Relaxed point defects in Ca5AlSiSb (Ima2)

Each is one defect in a periodic cell, named by the atoms that it adds and removes. Nearby atoms may have rearranged, and its site needn't be the most stable one. Unless it was free, the lattice is the bulk crystal's, which may come from another functional.

One Ca vacancy (Al6Ca29Sb6Si6, net moment 1.8 μB), relaxed in r2SCAN:
47
Lattice="-7.3983 -3.9744 3.971 0 7.9489 7.9419 -7.3983 3.9744 -11.9129" pbc="T T T"
Ca -9.2 2.363 -9.232
Si -11.107 3.149 -6.945
Ca -5.797 2.607 -6.529
Ca -9.039 5.34 -6.546
Ca -13.09 1.333 -5.467
Ca -9.125 1.342 -5.472
Ca -5.813 6.529 -5.341
Al -11.112 7.036 -4.845
Sb -14.787 3.94 -4.003
Ca -11.106 3.897 -3.983
Sb -7.445 3.968 -4.003
Si -11.102 0.94 -3.041
Ca -5.756 1.358 -2.605
Ca -5.737 9.411 -2.616
Ca -13.072 6.651 -2.427
Ca -9.152 6.658 -2.434
Ca -8.984 2.568 -1.379
Ca -5.78 5.36 -1.396
Al -3.708 3.078 -0.884
Al -11.108 4.747 -0.88
Ca -3.7 -0.094 -0.036
Sb -7.375 -0.008 -0.013
Sb -0.172 -0.037 0.021
Ca -11.075 0.081 -0.049
Sb -7.256 7.946 -0.043
Ca -3.713 7.859 -0.045
Si -11.088 3.021 0.95
Si -3.689 4.902 0.929
Ca -9.071 5.421 1.344
Ca -9.024 -2.608 1.386
Ca -5.768 2.606 1.361
Ca -1.648 2.594 1.386
Ca -9.013 1.377 2.599
Ca -5.76 6.555 2.58
Ca -5.627 -1.62 2.703
Al -3.728 0.87 3.106
Al -3.679 8.856 3.079
Al -11.091 7.012 3.2
Sb -7.393 3.965 3.912
Ca -3.721 4.046 3.922
Si -3.711 7.011 4.881
Ca -5.792 1.36 5.377
Ca -8.987 6.583 5.366
Ca -1.636 5.365 6.532
Ca -9.03 2.574 6.567
Ca -5.781 5.369 6.555
Si -3.721 4.923 8.754

One Al vacancy (Al5Ca30Sb6Si6, net moment 2.9 μB), relaxed in r2SCAN:
47
Lattice="-7.3983 -3.9744 3.971 0 7.9489 7.9419 -7.3983 3.9744 -11.9129" pbc="T T T"
Ca -9.016 2.592 -9.32
Si -11.099 3.048 -6.974
Ca -8.955 5.249 -6.678
Ca -5.774 2.624 -6.57
Ca -9.007 1.372 -5.353
Ca -13.173 1.369 -5.345
Ca -5.757 6.589 -5.339
Ca -11.064 3.826 -4
Sb -7.476 4.035 -4.027
Si -11.09 0.934 -3.033
Ca -5.779 1.369 -2.592
Ca -13.124 6.639 -2.586
Ca -9.076 6.656 -2.596
Ca -5.766 9.313 -2.621
Ca -9.025 2.608 -1.366
Ca -5.795 5.372 -1.398
Al -3.72 3.082 -0.896
Al -11.083 4.912 -0.917
Ca -3.695 -0.061 -0.027
Sb -7.403 -0.004 -0.04
Ca -11.073 0.074 -0.041
Ca -3.739 7.875 -0.031
Ca -11.091 8.041 -0.031
Sb -7.396 7.95 -0.039
Si -11.088 3.048 0.92
Si -3.711 4.919 0.925
Ca -1.621 2.621 1.346
Ca -9.023 -2.628 1.364
Ca -5.786 2.608 1.353
Ca -9.033 5.337 1.377
Ca -5.772 -1.383 2.596
Ca -9.028 1.388 2.604
Ca -5.794 6.572 2.602
Al -3.693 0.921 3.097
Al -11.079 7.046 3.094
Al -3.726 8.836 3.097
Ca -3.73 4.054 3.84
Sb -7.335 3.953 3.998
Si -3.706 6.973 4.93
Ca -5.834 1.249 5.258
Ca -9.022 6.564 5.357
Ca -9.028 2.603 6.58
Ca -5.725 5.364 6.626
Ca -1.656 5.377 6.604
Sb -7.387 0.03 7.935
Si -3.695 4.953 8.883
Sb -7.397 3.973 11.872

One Si vacancy (Al6Ca30Sb6Si5, net moment 1.9 μB), relaxed in r2SCAN:
47
Lattice="-7.3983 -3.9744 3.971 0 7.9489 7.9419 -7.3983 3.9744 -11.9129" pbc="T T T"
Ca -9.047 2.578 -9.344
Si -11.105 3.021 -7.012
Ca -5.783 2.492 -6.562
Ca -9.033 5.316 -6.594
Ca -13.246 1.395 -5.478
Ca -8.984 1.404 -5.474
Ca -5.913 6.696 -5.194
Al -11.094 7.037 -4.861
Sb -14.756 3.93 -3.987
Ca -11.129 3.951 -4.026
Sb -7.379 3.96 -4.029
Ca -5.747 1.344 -2.62
Ca -13.17 6.587 -2.6
Ca -9.034 6.595 -2.595
Ca -5.724 9.339 -2.565
Ca -5.758 5.372 -1.356
Ca -8.872 2.739 -1.244
Al -3.701 3.079 -0.897
Al -11.091 4.835 -0.924
Sb -7.449 0.019 -0.082
Ca -3.704 -0.068 -0.045
Ca -11.07 0.06 0.017
Sb -7.396 7.949 -0.044
Ca -11.117 8.019 -0.036
Si -11.092 3.007 0.933
Si -3.682 4.911 0.936
Ca -9.04 -2.635 1.362
Ca -5.765 2.629 1.365
Ca -1.652 2.62 1.362
Ca -9.061 5.378 1.398
Ca -5.783 -1.382 2.578
Ca -9.014 1.382 2.605
Ca -5.74 6.54 2.586
Al -3.708 0.898 3.072
Al -3.693 8.829 3.065
Al -11.09 7.185 3.186
Sb -7.397 3.97 3.929
Ca -3.697 4.032 3.939
Ca -11.066 3.904 3.952
Si -3.696 6.989 4.917
Ca -5.776 1.354 5.322
Ca -8.974 6.454 5.356
Ca -9.023 2.57 6.585
Ca -5.754 5.346 6.576
Ca -1.631 5.353 6.585
Si -3.716 4.909 8.877
Sb -7.4 3.966 11.87

One Sb vacancy (Al6Ca30Sb5Si6, net moment 1 μB), relaxed in r2SCAN:
47
Lattice="-7.3983 -3.9744 3.971 0 7.9489 7.9419 -7.3983 3.9744 -11.9129" pbc="T T T"
Ca -9.038 2.564 -9.31
Si -11.081 3.021 -7.026
Ca -5.763 2.611 -6.587
Ca -9.031 5.356 -6.6
Ca -5.759 6.591 -5.35
Ca -9.006 1.386 -5.325
Ca -13.115 1.452 -5.309
Ca -11.029 3.927 -4.011
Sb -7.401 3.995 -4.025
Si -11.096 0.954 -3.036
Ca -5.793 1.367 -2.624
Ca -13.146 6.553 -2.633
Ca -9.004 6.614 -2.629
Ca -5.726 9.255 -2.543
Ca -9.03 2.588 -1.369
Ca -5.763 5.357 -1.37
Al -3.698 3.061 -0.884
Al -11.086 4.892 -0.877
Ca -3.842 -0.064 -0.05
Sb -7.398 0.007 -0.038
Ca -11.121 0.075 -0.048
Sb -7.409 7.941 -0.02
Ca -10.966 8.004 -0.03
Si -11.094 3.033 0.937
Si -3.701 4.913 0.941
Ca -9.055 -2.59 1.331
Ca -5.782 2.621 1.369
Ca -1.663 2.674 1.426
Ca -9.017 5.321 1.387
Ca -5.757 -1.372 2.583
Ca -9.026 1.36 2.596
Ca -5.785 6.572 2.595
Al -3.679 0.891 3.053
Al -11.107 7.063 3.073
Al -3.713 8.845 3.078
Sb -7.401 3.952 3.945
Ca -3.774 4.044 3.945
Ca -11.06 3.888 3.958
Si -3.72 7.018 4.918
Ca -5.758 1.321 5.33
Ca -9.043 6.593 5.34
Ca -1.664 5.332 6.521
Ca -9.028 2.587 6.612
Ca -5.811 5.328 6.595
Al -3.706 3.07 7.041
Sb -7.385 0.001 7.921
Si -3.7 4.91 8.872
